Relaxed structures: amorphous SiO2/HfO2 with an oxide layer of 75% In and 25% Po

Each slab has the added oxide between SiO2 below and HfO2 above. Learned potentials melted, quenched and relaxed it. DFT then relaxed only its middle, for up to 12 steps.

A slab (Hf24In6O109Po2Si24), relaxed in r2SCAN:
165
Lattice="10.5 0 0 0 10.5 0 0 0 29" pbc="T T F"
O 4.413 2.258 5.187
O 3.94 5.146 5.237
O 2.058 3.404 5.376
O 4.41 7.723 5.491
O 2.868 0.084 5.647
O 1.858 6.798 5.646
O 5.436 10.142 5.578
Si 3.628 3.621 5.721
O 9.622 7.086 5.695
Si 4.308 0.776 5.935
O 0.536 1.276 5.884
O 7.02 7.79 5.853
Si 3.434 6.524 5.973
Si 5.616 8.594 6.142
O 0.703 9.109 6.065
O 10.113 3.799 6.216
Si 0.883 2.815 6.305
O 7.891 5.193 6.325
Si 0.564 7.515 6.323
Si 8.194 6.815 6.446
Si 1.424 10.497 6.384
O 8.135 2.381 7.037
Si 8.693 3.921 6.99
O 3.928 3.719 7.31
O 4.317 1.161 7.527
O 3.536 6.479 7.583
O 1.507 2.741 7.821
O 5.439 8.671 7.759
O 0.491 7.145 7.919
O 1.609 0.13 8.006
O 8.406 7.182 8.027
O 6.822 0.281 8.055
Si 7.302 1.797 8.321
Si 4.563 2.6 8.264
O 6.127 2.892 8.362
O 8.848 4.271 8.55
Si 1.221 1.483 8.808
Si 6.03 9.64 8.909
O 10.126 1.458 9.005
Si 9.74 7.282 8.965
Si 3.704 5.883 9.067
O 5.239 5.979 9.572
O 4.031 2.679 9.768
O 9.726 8.709 9.76
O 4.761 10.132 9.798
O 7.804 1.811 9.859
O 2.547 5.422 9.932
O 6.981 8.854 9.933
Si 8.997 4.676 10.08
O 9.824 6.08 10.085
O 1.811 1.623 10.302
Si 9.328 1.794 10.364
O 7.539 4.998 10.609
O 9.655 3.348 10.848
Si 3.154 2.201 11.034
Si 6.093 5.61 10.954
O 9.551 0.515 11.334
Si 9.686 9.373 11.257
Si 4.319 9.945 11.358
Si 6.848 8.543 11.522
O 3.149 8.848 11.54
O 3.836 0.933 11.828
O 5.375 4.525 11.819
O 6.419 7.008 11.755
O 0.505 8.908 11.984
O 8.359 8.807 12.084
O 5.697 9.51 12.143
O 2.869 3.286 12.185
Si 1.963 8.649 12.711
Po 0.96 4.131 13.272
O 1.889 7.169 13.355
In 4.391 4.169 13.494
O 9.339 4.381 13.601
O 2.204 9.761 13.828
O 0.893 2.231 13.9
In 2.604 1.157 14.375
O 4.418 2.38 14.436
Po 8.69 6.753 14.384
O 7.651 2.461 14.688
O 4.589 5.68 14.749
Si 8.501 3.826 14.899
O 1.746 4.761 14.988
O 7.147 7.789 15.085
O 7.556 5.152 15.162
In 1.872 7.016 15.445
In 8.959 1.031 15.529
O 3.946 0.333 15.723
O 10.207 6.654 15.67
O 7.088 0.095 15.839
O 3.713 8.007 15.835
O 0.068 10.423 15.786
Hf 5.649 1.491 15.86
Hf 5.43 7 15.852
O 9.542 3.56 16.094
O 5.945 2.955 17.189
O 1.645 8.524 17.242
Hf 3.574 9.525 17.267
O 1.878 6.008 17.414
O 5.634 8.444 17.411
Hf 0.045 4.76 17.531
O 5.316 5.817 17.562
O 8.913 8.722 17.64
O 2.067 0.455 17.738
O 5.334 0.467 17.717
O 8.826 0.8 17.66
O 8.721 5.891 17.684
Hf 0.181 9.931 17.762
Hf 7.19 9.795 17.897
O 1.583 3.429 17.98
In 3.423 4.69 17.969
In 7.17 4.539 18.084
O 9.523 3.605 18.736
O 3.621 8.407 19.041
O 3.838 3.07 19.092
Hf 1.822 7.325 19.131
Hf 2.094 1.822 19.178
Hf 5.422 1.866 19.201
Hf 5.39 7.253 19.219
Hf 8.903 7.294 19.158
Hf 8.791 1.939 19.301
O 7.118 8.386 19.422
O 0.195 8.505 19.393
O 0.177 0.861 19.548
O 7.06 3.053 19.52
O 0.207 5.934 19.475
O 7.148 0.518 19.626
O 7.045 5.919 19.695
O 3.599 5.953 19.669
O 3.699 0.684 19.756
O 1.894 1.808 21.317
O 5.395 1.806 21.315
O 8.896 1.806 21.315
O 1.894 7.059 21.325
O 5.394 7.057 21.32
O 8.899 7.055 21.323
O 1.896 4.533 21.517
O 5.395 4.532 21.516
O 8.898 4.53 21.515
O 1.897 9.781 21.514
O 5.397 9.78 21.512
O 8.9 9.779 21.515
Hf 0.148 0.395 21.802
Hf 3.647 0.395 21.8
Hf 7.149 0.393 21.799
Hf 0.147 5.646 21.809
Hf 3.646 5.647 21.808
Hf 7.147 5.644 21.806
Hf 1.895 3.059 22.903
Hf 5.396 3.056 22.901
Hf 8.897 3.056 22.901
Hf 1.897 8.311 22.907
Hf 5.397 8.309 22.904
Hf 8.899 8.309 22.906
O 0.144 1.763 23.274
O 3.648 1.764 23.271
O 7.146 1.764 23.269
O 0.146 4.204 23.331
O 3.645 4.205 23.331
O 7.146 4.205 23.329
O 0.145 7.013 23.283
O 3.652 7.015 23.28
O 7.144 7.016 23.274
O 0.149 9.456 23.331
O 3.646 9.457 23.327
O 7.148 9.457 23.326

A slab (Hf24In6O109Po2Si24), relaxed in r2SCAN:
165
Lattice="10.5 0 0 0 10.5 0 0 0 29" pbc="T T F"
O 0.461 9.756 5.051
O 0.655 1.933 5.156
O 9.621 7.134 5.246
O 3.019 0.403 5.483
O 9.746 4.379 5.55
Si 1.363 0.512 5.66
Si 9.87 8.713 5.744
O 8.379 9.39 5.734
Si 10.28 2.947 6.141
Si 9.252 5.818 6.193
O 5.738 10.232 6.163
Si 4.124 10.233 6.541
O 7.651 5.815 6.599
O 3.642 8.702 6.601
O 8.962 2.128 6.679
O 4.944 6.432 6.677
Si 7.14 9.61 6.791
O 2.16 6.698 7.14
O 0.056 8.493 7.197
O 1.25 0.537 7.276
Si 3.674 7.267 7.312
Si 6.43 6.566 7.391
O 0.745 3.134 7.456
O 10.139 5.967 7.55
O 6.796 8.162 7.455
Si 0.728 7.141 7.792
O 7.773 0.113 7.904
O 4.055 0.388 8.034
Si 8.644 1.46 8.13
Si 0.999 1.764 8.313
O 6.143 5.999 8.913
O 3.961 7.389 8.907
O 10.047 1.38 8.959
O 7.584 2.28 9.094
O 2.321 1.934 9.23
Si 3.715 1.075 9.439
O 0.898 7.412 9.407
O 5.005 2.06 9.903
Si 5.121 6.852 9.877
Si 6.558 1.671 10.194
O 6.705 0.078 10.376
O 5.72 8.218 10.396
O 3.627 10.403 10.496
Si 0.909 7.616 11.011
O 4.588 6.018 11.152
Si 6.185 9.389 11.346
O 9.526 0.707 11.532
O 0.704 9.156 11.516
O 7.209 2.133 11.694
O 10.22 6.758 11.703
O 2.292 7.11 11.691
O 1.625 1.16 11.899
O 7.507 8.656 12.005
Si 0.452 0.147 12.102
Si 3.453 6.172 12.306
In 3.474 0.4 12.458
Si 8.425 1.349 12.488
O 5.326 9.932 12.598
O 2.902 4.675 12.701
O 5.319 3.806 12.822
O 8.164 5.723 12.982
Si 9.517 6.531 13.137
In 7.232 4.004 13.319
O 8.922 2.536 13.478
Si 3.904 3.646 13.505
Si 7.907 8.948 13.511
O 8.059 0.121 13.55
O 3.488 2.083 13.739
O 3.966 6.79 13.746
O 0.244 0.092 13.792
O 9.205 8.022 13.835
O 0.104 5.806 14.14
O 3.105 9.779 14.243
O 6.767 8.803 14.672
In 10.221 1.75 15.024
O 3.729 4.056 15.114
In 4.796 8.262 15.21
O 0.854 3.432 15.303
O 6.86 3.696 15.3
Po 1.468 9.326 15.27
Si 0.194 4.914 15.502
Po 6.625 0.388 15.639
In 3.157 5.93 15.624
In 3.073 2.239 15.915
O 2.818 8.009 16.021
O 9.16 4.843 16.096
O 1.49 0.737 16.219
O 8.702 2.201 16.422
Si 7.998 3.684 16.394
O 4.998 6.47 16.444
O 4.961 1.587 16.497
O 1.248 5.714 16.455
O 8.234 10.201 16.618
O 5.488 9.645 16.791
O 7.457 4.094 17.884
O 3.248 4.692 18.136
O 3.093 2.009 18.173
O 10.46 9.838 18.2
Hf 4.84 0.649 18.334
Hf 8.785 0.63 18.328
O 10.241 7.079 18.348
O 3.178 9.95 18.299
O 6.831 1.39 18.412
O 10.422 1.88 18.365
O 10.336 4.594 18.435
Hf 4.91 6.001 18.403
O 6.879 6.837 18.427
O 3.214 7.152 18.448
Hf 1.508 5.813 18.649
Hf 1.519 0.571 18.689
Hf 8.655 5.752 18.717
O 5.268 4.309 19.602
O 5.253 9.545 19.648
O 8.379 9.548 19.606
Hf 6.879 3.017 19.745
Hf 3.366 3.312 19.749
Hf 10.296 8.48 19.776
Hf 3.311 8.554 19.831
Hf 10.343 3.213 19.882
Hf 6.812 8.288 19.86
O 1.647 4.378 20.11
O 4.955 1.836 20.167
O 8.629 1.813 20.227
O 8.48 4.356 20.161
O 1.531 9.626 20.157
O 1.608 1.853 20.304
O 1.486 7.111 20.279
O 5.025 7.079 20.265
O 8.607 7.081 20.326
O 3.31 2.986 21.935
O 6.812 2.987 21.936
O 10.313 2.985 21.938
O 3.313 8.237 21.933
O 6.815 8.238 21.932
O 10.315 8.238 21.931
O 3.312 0.459 22.128
O 6.814 0.461 22.13
O 10.312 0.458 22.131
O 3.313 5.71 22.131
O 6.81 5.71 22.13
O 10.309 5.71 22.132
Hf 1.562 1.573 22.419
Hf 5.063 1.574 22.417
Hf 8.564 1.575 22.421
Hf 1.561 6.823 22.416
Hf 5.062 6.825 22.417
Hf 8.56 6.823 22.418
Hf 3.312 4.237 23.52
Hf 6.809 4.237 23.52
Hf 10.311 4.237 23.522
Hf 3.312 9.488 23.517
Hf 6.813 9.488 23.517
Hf 10.312 9.485 23.519
O 1.563 0.133 23.945
O 5.061 0.134 23.942
O 8.561 0.134 23.947
O 1.562 2.942 23.892
O 5.061 2.941 23.89
O 8.563 2.943 23.892
O 1.562 5.383 23.943
O 5.061 5.383 23.944
O 8.558 5.383 23.946
O 1.561 8.192 23.887
O 5.064 8.193 23.888
O 8.562 8.192 23.889

A slab (Hf24In6O109Po2Si24), relaxed in r2SCAN:
165
Lattice="10.5 0 0 0 10.5 0 0 0 29" pbc="T T F"
O 3.448 8.718 5.044
O 0.634 7.739 5.199
O 6.03 9.548 5.174
O 8.596 8.468 5.533
O 4.009 0.845 5.641
O 7.993 0.663 5.806
Si 2.166 7.961 5.77
Si 4.506 9.771 5.756
O 9.42 3.087 5.924
Si 7.485 9.611 5.947
O 9.349 5.873 6.016
O 2.666 6.396 5.996
O 3.148 3.468 6.108
Si 9.773 7.464 6.089
O 10.472 0.589 6.19
Si 9.185 1.55 6.484
Si 3.411 1.947 6.703
Si 9.834 4.478 6.729
Si 2.521 4.906 6.704
O 0.948 4.583 6.878
O 1.863 9.152 6.885
Si 1.078 0.036 7.246
O 2.069 1.305 7.361
O 4.611 9.432 7.353
O 7.209 9.273 7.51
O 10.144 7.732 7.665
O 4.399 2.02 8.001
O 8.902 1.745 8.084
O 3.348 5.159 8.062
O 9.188 4.302 8.218
Si 5.838 8.989 8.308
O 0.243 10.16 8.586
O 5.655 7.423 8.696
Si 10.346 8.636 9.029
Si 9.201 2.959 9.141
Si 4.316 2.277 9.586
Si 3.041 4.801 9.613
O 5.997 9.822 9.692
O 0.136 3.036 9.921
O 3.038 3.203 9.89
O 8.982 8.601 9.898
O 5.635 3.067 10.024
O 1.065 8.199 10.015
Si 5.281 6.746 10.12
O 1.618 5.262 10.207
O 8.143 2.946 10.322
O 4.327 5.456 10.312
O 4.198 0.951 10.555
O 4.318 7.878 10.781
Si 0.414 4.356 10.864
O 6.613 6.379 10.941
Si 5.574 0.146 10.999
In 8.663 6.98 11.038
O 9.603 5.214 11.069
Si 6.781 2.832 11.156
O 6.659 1.218 11.501
In 0.966 9.059 11.837
O 1 3.828 12.306
Si 4.319 8.313 12.315
O 5.206 9.694 12.29
O 6.671 3.796 12.419
O 10.267 7.615 12.637
O 2.822 8.704 12.793
O 7.799 7.358 12.995
O 0.606 0.135 13.117
In 6.466 5.704 13.122
O 4.741 7.076 13.299
Po 3.134 0.757 13.545
O 4.984 1.566 13.834
Si 0.968 3.311 13.824
Si 9.181 7.606 13.85
O 2.348 2.501 14.144
Po 2.563 6.285 14.101
O 7.646 0.876 14.325
Hf 9.606 0.592 14.446
O 10.187 2.528 14.351
O 9.19 9.001 14.704
O 1.182 4.662 14.778
O 9.342 6.288 14.755
Si 6.131 1.013 14.877
O 1.509 7.573 15.115
O 6.517 5.472 15.216
O 5.59 10.013 15.329
O 3.002 10.398 15.367
O 3.673 5.609 15.569
O 6.068 1.874 16.221
Si 4.264 9.746 16.23
Hf 8.213 5.997 16.347
O 7.041 7.717 16.348
O 9.961 0.398 16.404
O 4.112 8.173 16.499
Hf 5.275 6.51 16.565
In 0.891 4.43 16.81
In 8.404 9.231 16.861
In 1.147 7.959 17.068
O 9.593 7.465 17.313
O 9.507 4.872 17.484
O 4.301 0.013 17.676
O 1.318 2.701 17.764
O 6.765 5.76 17.863
O 1.769 9.623 18.02
O 1.407 6.099 18.077
O 6.978 10.189 18.113
Hf 5.875 1.538 18.155
Hf 0.392 0.567 18.251
O 4.462 3.035 18.394
O 4.295 5.857 18.364
O 7.427 2.646 18.527
O 9.486 9.881 18.845
Si 4.444 4.428 19.146
Hf 9.796 6.155 19.227
Hf 3.55 10.068 19.54
O 2.18 0.995 19.702
Hf 1.682 2.947 19.74
O 8.384 7.562 19.689
O 10.333 1.94 19.781
Hf 6.773 6.323 19.794
Hf 2.324 6.506 19.92
O 3.289 8.149 19.923
Hf 7.661 9.601 19.901
O 3.046 4.48 20.021
O 8.357 4.932 20.04
O 5.176 0.694 20.084
Hf 8.439 2.768 20.132
O 0.557 7.48 20.143
O 0.469 4.601 20.23
O 5.611 4.609 20.268
O 5.964 8.122 20.254
O 8.067 0.913 20.563
O 1.677 2.771 21.91
O 6.927 2.761 21.911
O 1.679 6.26 21.905
O 6.928 6.263 21.908
O 1.679 9.763 21.909
O 6.93 9.757 21.91
O 4.402 2.761 22.104
O 9.65 2.766 22.102
O 4.404 6.261 22.101
O 9.653 6.263 22.098
O 4.403 9.76 22.101
O 9.655 9.766 22.104
Hf 0.267 1.016 22.394
Hf 5.518 1.01 22.395
Hf 0.27 4.515 22.392
Hf 5.519 4.512 22.394
Hf 0.27 8.012 22.389
Hf 5.522 8.01 22.394
Hf 2.933 2.762 23.493
Hf 8.184 2.763 23.494
Hf 2.934 6.26 23.49
Hf 8.187 6.261 23.491
Hf 2.935 9.759 23.492
Hf 8.185 9.761 23.493
O 1.641 1.018 23.863
O 4.081 1.009 23.917
O 6.89 1.012 23.864
O 9.331 1.014 23.919
O 1.642 4.518 23.867
O 4.084 4.511 23.918
O 6.893 4.515 23.864
O 9.334 4.513 23.917
O 1.643 8.012 23.861
O 4.083 8.01 23.918
O 6.894 8.012 23.868
O 9.335 8.011 23.914

A slab (Hf24In6O109Po2Si24), relaxed in r2SCAN:
165
Lattice="10.5 0 0 0 10.5 0 0 0 29" pbc="T T F"
O 6.463 9.793 5.205
O 0.962 0.732 5.259
O 8.982 10.395 5.266
O 8.366 7.775 5.443
O 3.79 0.089 5.487
O 9.45 2.54 5.507
O 7.145 3.904 5.586
O 9.337 5.275 5.816
Si 7.912 9.303 5.784
Si 9.97 1.032 5.866
O 4.889 5.607 5.889
O 4.597 8.189 5.933
Si 5.062 9.721 6.043
Si 2.286 0.317 6.123
O 4.737 3.018 6.129
Si 8.681 3.822 6.154
Si 5.747 4.28 6.321
Si 9.066 6.73 6.498
Si 4.341 6.861 6.794
O 0.046 7.358 6.828
O 1.889 9.407 6.834
O 2.49 1.681 6.996
O 2.732 6.909 7.139
Si 3.699 2.698 7.319
Si 1.471 7.931 7.392
O 7.829 9.237 7.418
O 9.979 0.842 7.482
O 5.452 10.163 7.582
O 8.748 3.639 7.774
O 8.011 6.479 7.758
O 3.157 4.156 7.859
O 6.177 4.528 7.872
O 5.326 6.929 8.104
O 4.516 2.015 8.538
O 0.675 4.201 8.498
Si 6.609 5.971 8.478
Si 6.807 9.943 8.472
O 7.777 0.655 9.025
Si 9.42 0.747 8.968
Si 9.727 3.662 9.047
O 1.182 8.043 8.972
Si 2.156 4.165 9.131
O 9.835 2.153 9.666
O 6.4 9.072 9.755
O 10.121 10.055 9.799
O 2.341 2.697 9.851
O 6.787 5.943 10.037
Si 3.906 2.26 10.071
O 9.141 4.561 10.243
O 2.693 5.271 10.21
Si 0.851 9.005 10.229
O 2.235 9.871 10.41
O 4.488 3.526 10.948
O 4.069 1.014 11.073
Si 6.2 9.098 11.365
Si 3.721 4.902 11.454
O 0.445 8.245 11.543
O 7.664 2.719 11.644
Si 6.554 6.178 11.603
Si 3.305 10.144 11.579
Si 8.588 4.043 11.705
O 4.603 9.121 11.718
O 4.977 5.853 11.886
O 6.798 7.727 11.976
O 6.955 10.385 11.982
Po 8.717 0.917 12.251
O 7.642 5.23 12.338
O 9.918 3.606 12.54
O 2.816 4.931 12.799
O 2.632 10.129 13.033
In 0.821 4.684 13.504
O 9.67 10.037 13.546
Po 5.509 1.939 13.614
In 0.607 8.489 13.594
O 10.307 6.517 13.899
O 2.498 7.654 13.916
O 7.979 1.393 14.051
O 3.641 2.517 14.105
O 5.138 0.158 14.37
Hf 3.87 9.133 14.48
In 3.508 6.063 14.704
O 5.127 7.554 14.799
O 7.918 6.527 15.111
Si 9.451 6.12 15.236
O 6.092 2.875 15.286
O 9.589 4.468 15.278
O 1.843 4.683 15.313
Hf 8.914 10.435 15.483
O 10.295 8.995 15.74
O 7.208 9.522 15.787
In 8.079 3.122 15.883
In 3.46 3.142 16.001
O 9.609 1.716 16.135
Hf 6.729 7.691 16.149
O 4.315 5.087 16.301
O 3.188 9.036 16.253
O 10.317 6.462 16.596
Hf 0.647 4.623 17.074
O 1.786 2.825 17.281
O 7.16 4.003 17.547
O 8.309 7.606 17.601
O 4.217 0.507 17.651
Hf 10.194 8.509 17.745
O 9.003 10.366 17.721
O 5.854 6.904 17.789
O 4.475 3.055 17.899
O 9.72 3.542 17.905
O 1.033 10.331 18.011
Hf 5.435 4.992 18.104
Hf 2.879 9.569 18.112
Hf 10.471 1.539 18.168
O 1.513 7.856 18.199
Si 4.939 1.587 18.558
O 1.612 5.04 18.737
O 6.497 1.402 18.845
Hf 8.235 3.826 19.343
Hf 2.599 3.287 19.362
In 2.68 6.762 19.433
Hf 7.543 7.159 19.416
Hf 7.81 10.399 19.403
O 3.725 8.6 19.627
O 6.609 8.889 19.567
O 9.034 1.755 19.699
O 1.158 2.095 19.671
O 4.024 5.126 19.667
O 6.705 5.238 19.663
O 9.262 8.707 19.745
O 9.241 5.417 19.81
O 4.043 1.824 19.89
O 2.791 0.02 21.475
O 8.044 0.026 21.461
O 2.792 3.51 21.482
O 8.044 3.522 21.461
O 2.794 7.008 21.474
O 8.046 7.02 21.458
O 0.069 0.022 21.67
O 5.314 0.022 21.659
O 0.07 3.52 21.674
O 5.316 3.52 21.664
O 0.072 7.022 21.665
O 5.318 7.018 21.655
Hf 9.455 5.272 21.949
Hf 9.456 8.772 21.95
Hf 4.197 1.77 21.96
Hf 9.453 1.772 21.953
Hf 4.199 5.268 21.96
Hf 4.201 8.768 21.952
Hf 6.785 0.022 23.044
Hf 6.788 3.522 23.046
Hf 6.787 7.021 23.041
Hf 1.537 0.018 23.061
Hf 1.535 3.517 23.066
Hf 1.536 7.017 23.059
O 2.828 1.762 23.439
O 8.075 1.776 23.418
O 2.827 5.266 23.434
O 8.076 5.276 23.413
O 2.828 8.763 23.423
O 8.075 8.773 23.411
O 0.384 1.769 23.49
O 5.636 1.772 23.48
O 0.384 5.272 23.486
O 5.637 5.275 23.48
O 0.385 8.77 23.487
O 5.636 8.772 23.473

A slab (Hf24In6O109Po2Si24), relaxed in r2SCAN:
165
Lattice="10.5 0 0 0 10.5 0 0 0 29" pbc="T T F"
O 3.967 4.629 5.08
O 3.258 1.998 5.315
O 1.226 3.705 5.371
O 4.621 7.228 5.413
Si 2.859 3.557 5.675
O 6.643 5.344 5.743
Si 5.016 5.669 5.827
O 9.648 1.973 6.143
O 9.304 4.615 6.123
O 6.356 9.007 6.077
O 3.869 9.921 6.132
O 8.404 7.239 6.181
Si 4.815 8.59 6.347
O 8.76 9.915 6.304
Si 10.417 3.417 6.354
Si 8.084 5.656 6.508
Si 3.644 0.997 6.562
Si 7.81 8.662 6.709
Si 8.967 0.831 7.092
O 5.014 1.647 7.151
O 2.965 3.715 7.286
O 4.716 5.544 7.405
O 2.458 1.23 7.704
O 7.546 1.38 7.65
O 0.539 3.223 7.872
O 4.599 8.04 7.876
O 8.011 5.58 8.136
O 2.336 6.853 8.06
Si 2.073 2.758 8.239
Si 6.07 1.26 8.297
Si 3.93 6.607 8.302
O 7.625 8.585 8.342
O 9.85 0.458 8.386
O 5.637 10.237 8.666
O 10.43 6.488 8.86
O 0.984 8.976 8.952
Si 1.24 7.38 9.168
Si 9.061 5.82 9.326
Si 6.368 8.924 9.295
O 5.896 2.337 9.433
Si 0.158 10.223 9.597
O 2.525 3.266 9.715
O 3.817 5.728 9.724
O 9.427 4.322 9.758
O 5.869 7.474 9.947
O 1.091 0.755 10.505
O 8.745 1.803 10.504
O 8.382 6.691 10.544
Si 3.301 4.437 10.623
O 1.554 7.181 10.733
Si 8.805 3.347 10.841
O 7.118 9.191 10.792
O 9.747 9.522 10.794
Si 5.944 2.848 10.94
O 7.241 3.845 11.138
Si 7.07 7.49 11.099
O 4.656 3.72 11.245
In 8.303 0.273 11.762
O 6.206 1.551 11.869
O 2.447 4.777 11.925
In 0.435 8.14 12.078
Si 1.212 0.695 12.161
O 9.626 3.765 12.183
O 6.861 7.12 12.619
O 1.483 9.728 12.694
O 10.278 1.311 12.823
O 2.378 1.613 12.849
Si 10.015 2.825 13.476
O 7.495 10.235 13.54
Po 7.409 4.545 13.691
O 9.708 7.992 13.727
In 6.037 1.226 13.864
In 2.427 4.465 13.937
O 8.556 2.866 14.262
O 0.691 3.446 14.299
O 5.887 3.457 14.347
In 7.357 8.263 14.322
O 4.125 0.307 14.421
Si 2.841 1.321 14.41
O 2.784 6.309 14.74
O 3.437 2.786 14.926
O 7.67 5.873 15.171
O 5.594 8.516 15.229
Si 10.066 7.885 15.336
O 1.708 0.756 15.387
O 10.34 6.327 15.719
O 6.006 1.191 15.901
O 8.706 8.527 15.995
O 0.877 8.598 15.994
Hf 4.838 9.869 16.285
Hf 1.927 6.591 16.419
Po 4.957 2.779 16.652
O 1.86 4.668 16.667
Hf 8.483 5.627 17.061
O 3.158 9.101 17.146
Hf 1.381 10.36 17.134
O 3.82 1.199 17.357
O 7.146 4.156 17.474
O 6.417 9.67 17.683
O 0.443 1.719 17.774
O 7.219 7.066 17.766
O 9.918 4.577 18.055
O 9.798 7.153 18.061
Hf 1.157 3.601 18.154
O 3.071 6.767 18.179
Hf 8.467 8.796 18.17
O 10.149 9.928 18.24
O 6.427 1.815 18.308
O 3.232 3.393 18.545
Si 6.389 0.289 18.921
O 2.183 10.392 19.087
Hf 3.143 8.535 19.255
Hf 6.878 3.521 19.393
O 7.943 10.478 19.415
Hf 3.421 1.55 19.524
O 5.453 5.094 19.477
O 4.913 0.011 19.58
Hf 10.021 1.112 19.556
Hf 6.602 6.704 19.638
O 1.313 4.998 19.707
In 3.39 5.272 19.716
O 8.145 5.256 19.731
Hf 10.098 6.066 19.67
O 1.345 2.268 20.044
O 8.64 2.521 19.983
O 4.911 7.789 20.048
O 1.497 7.821 20.089
O 8.379 7.85 20.052
O 5.035 2.661 20.18
O 3.221 1.244 21.711
O 6.717 1.246 21.709
O 10.216 1.244 21.706
O 3.22 6.494 21.709
O 6.713 6.495 21.711
O 10.218 6.493 21.706
O 3.221 3.771 21.902
O 6.715 3.772 21.903
O 10.22 3.769 21.901
O 3.221 9.021 21.902
O 6.716 9.023 21.901
O 10.218 9.021 21.901
Hf 1.47 2.655 22.189
Hf 4.968 2.654 22.193
Hf 8.467 2.655 22.191
Hf 1.469 7.907 22.188
Hf 4.969 7.904 22.192
Hf 8.467 7.907 22.19
Hf 3.22 5.241 23.293
Hf 6.717 5.24 23.295
Hf 10.22 5.241 23.29
Hf 3.221 10.49 23.293
Hf 6.719 10.492 23.293
Hf 10.219 10.494 23.291
O 1.465 1.287 23.663
O 4.972 1.285 23.669
O 8.471 1.285 23.666
O 1.472 4.093 23.716
O 4.967 4.091 23.724
O 8.468 4.091 23.717
O 1.466 6.535 23.659
O 4.968 6.534 23.667
O 8.47 6.532 23.66
O 1.471 9.345 23.714
O 4.969 9.342 23.72
O 8.468 9.343 23.716

A slab (Hf24In6O109Po2Si24), relaxed in r2SCAN:
165
Lattice="10.5 0 0 0 10.5 0 0 0 30" pbc="T T F"
O 2.502 4.258 5.495
O 5.231 5.897 5.717
O 10.445 3.09 5.913
Si 3.899 4.96 6.144
O 7.493 2.953 6.338
O 7.966 6.501 6.373
Si 1.437 3.488 6.508
O 4.702 3.563 6.472
Si 9.06 3.06 6.854
Si 6.396 6.218 6.861
O 0.376 6.528 6.886
O 3.147 6.063 7.117
O 2.119 2.193 7.172
Si 6.14 3.351 7.221
Si 9.309 6.097 7.256
O 9.16 4.525 7.498
O 5.918 7.503 7.716
O 6.425 4.864 7.798
Si 1.668 5.991 7.807
O 9.197 1.808 7.887
O 1.319 4.409 7.868
O 5.834 2.175 8.291
O 3.481 0.656 8.537
O 5.696 10.062 8.455
Si 2.323 1.757 8.724
O 9.209 6.753 8.705
Si 6.169 8.598 8.876
Si 5.029 0.92 8.955
O 7.749 8.847 9.067
O 0.892 1.212 9.246
O 1.892 6.64 9.287
Si 9.854 1.72 9.369
O 3.009 2.875 9.689
O 10.211 3.224 9.822
Si 8.612 7.723 9.872
O 5.41 8.497 10.336
O 8.975 0.928 10.402
O 5.177 0.793 10.575
O 7.516 6.788 10.67
Si 1.626 6.124 10.815
O 8.234 4.281 10.965
O 9.451 8.496 11.008
Si 3.236 3.529 11.149
Si 9.822 3.998 11.137
O 2.798 5.075 11.128
O 0.235 5.343 11.076
Si 5.145 9.799 11.29
O 4.792 3.55 11.601
Si 7.693 5.591 11.71
O 1.706 7.35 11.893
O 3.627 9.674 11.852
In 8.491 10.146 11.884
O 2.439 2.679 12.266
O 6.334 9.932 12.419
O 10.035 3.091 12.487
O 6.415 5.324 12.61
Po 2.345 0.583 12.672
O 8.886 5.847 12.783
O 7.781 1.62 13.009
Si 5.291 4.229 12.989
O 9.963 0.482 13.396
Si 9.278 1.993 13.445
Si 1.556 7.768 13.444
O 4.158 5.258 13.583
O 8.092 8.055 13.823
O 1.462 9.35 13.81
O 3.827 0.768 13.994
In 5.982 1.109 13.955
Si 9.114 6.786 14.036
O 5.415 7.733 14.011
O 5.702 3.178 14.107
O 0.193 7.152 14.097
O 2.808 7.267 14.321
Si 4.275 6.633 14.417
Si 6.734 8.405 14.685
O 1.467 1.68 14.941
O 9.511 2.651 14.913
O 6.877 9.962 15.142
Po 1.184 3.812 15.194
O 8.833 5.973 15.417
In 0.292 10.262 15.393
In 3.233 1.331 16.029
O 4.609 6.199 15.952
O 5.268 1.273 16.064
O 6.895 7.791 16.199
O 2.882 3.554 16.324
O 9.589 8.746 16.332
O 1.496 5.805 16.462
O 9.268 0.747 16.556
In 6.926 5.699 16.584
Si 9.327 2.397 16.687
O 7.859 3.155 16.696
O 0.106 3.491 16.846
O 2.125 10.141 16.755
In 10.184 6.806 17.006
Hf 7.889 9.587 17.111
Hf 3.281 5.509 17.343
Hf 6.158 2.339 17.395
O 5.439 4.414 17.527
O 8.402 5.891 18.022
O 3.477 7.444 18.235
O 7.062 0.785 18.335
O 9.596 2.305 18.521
Hf 2.267 9.183 18.52
O 4.364 2.269 18.614
O 0.6 7.956 18.568
O 7.635 8.484 18.65
Hf 9.183 4.348 19.137
O 0.46 5.246 19.131
O 7.153 3.377 19.2
O 3.514 5.167 19.369
O 1.612 0.357 19.482
O 3.893 9.9 19.528
Hf 5.228 4.059 19.601
O 5.906 5.856 20.013
Hf 3.609 1.247 20.218
Hf 0.225 1.541 20.223
Hf 7.651 1.598 20.213
Hf 4.092 7.095 20.185
Hf 7.504 7.221 20.198
Hf 0.262 6.868 20.302
O 9.156 0.382 20.419
O 8.896 5.684 20.558
O 2.107 2.535 20.75
O 2.184 7.801 20.688
O 5.506 2.41 20.82
O 9.173 2.958 20.808
O 9.246 8.115 20.81
O 5.696 8.16 20.794
O 0.399 1.534 22.406
O 3.896 1.534 22.406
O 7.398 1.537 22.405
O 0.4 6.785 22.408
O 3.897 6.785 22.409
O 7.401 6.786 22.408
O 0.404 4.062 22.602
O 3.903 4.061 22.602
O 7.404 4.063 22.6
O 0.403 9.311 22.602
O 3.902 9.31 22.602
O 7.403 9.312 22.599
Hf 2.153 2.946 22.892
Hf 5.653 2.948 22.89
Hf 9.153 2.948 22.89
Hf 2.152 8.197 22.893
Hf 5.652 8.198 22.891
Hf 9.152 8.198 22.892
Hf 0.403 0.283 23.99
Hf 3.903 0.284 23.99
Hf 7.404 0.284 23.988
Hf 0.405 5.533 23.992
Hf 3.905 5.531 23.992
Hf 7.404 5.533 23.991
O 2.149 1.576 24.365
O 5.65 1.578 24.361
O 9.15 1.578 24.361
O 2.155 4.385 24.417
O 5.655 4.386 24.416
O 9.154 4.386 24.416
O 2.15 6.826 24.367
O 5.65 6.827 24.364
O 9.152 6.827 24.365
O 2.153 9.635 24.416
O 5.654 9.636 24.415
O 9.153 9.636 24.416
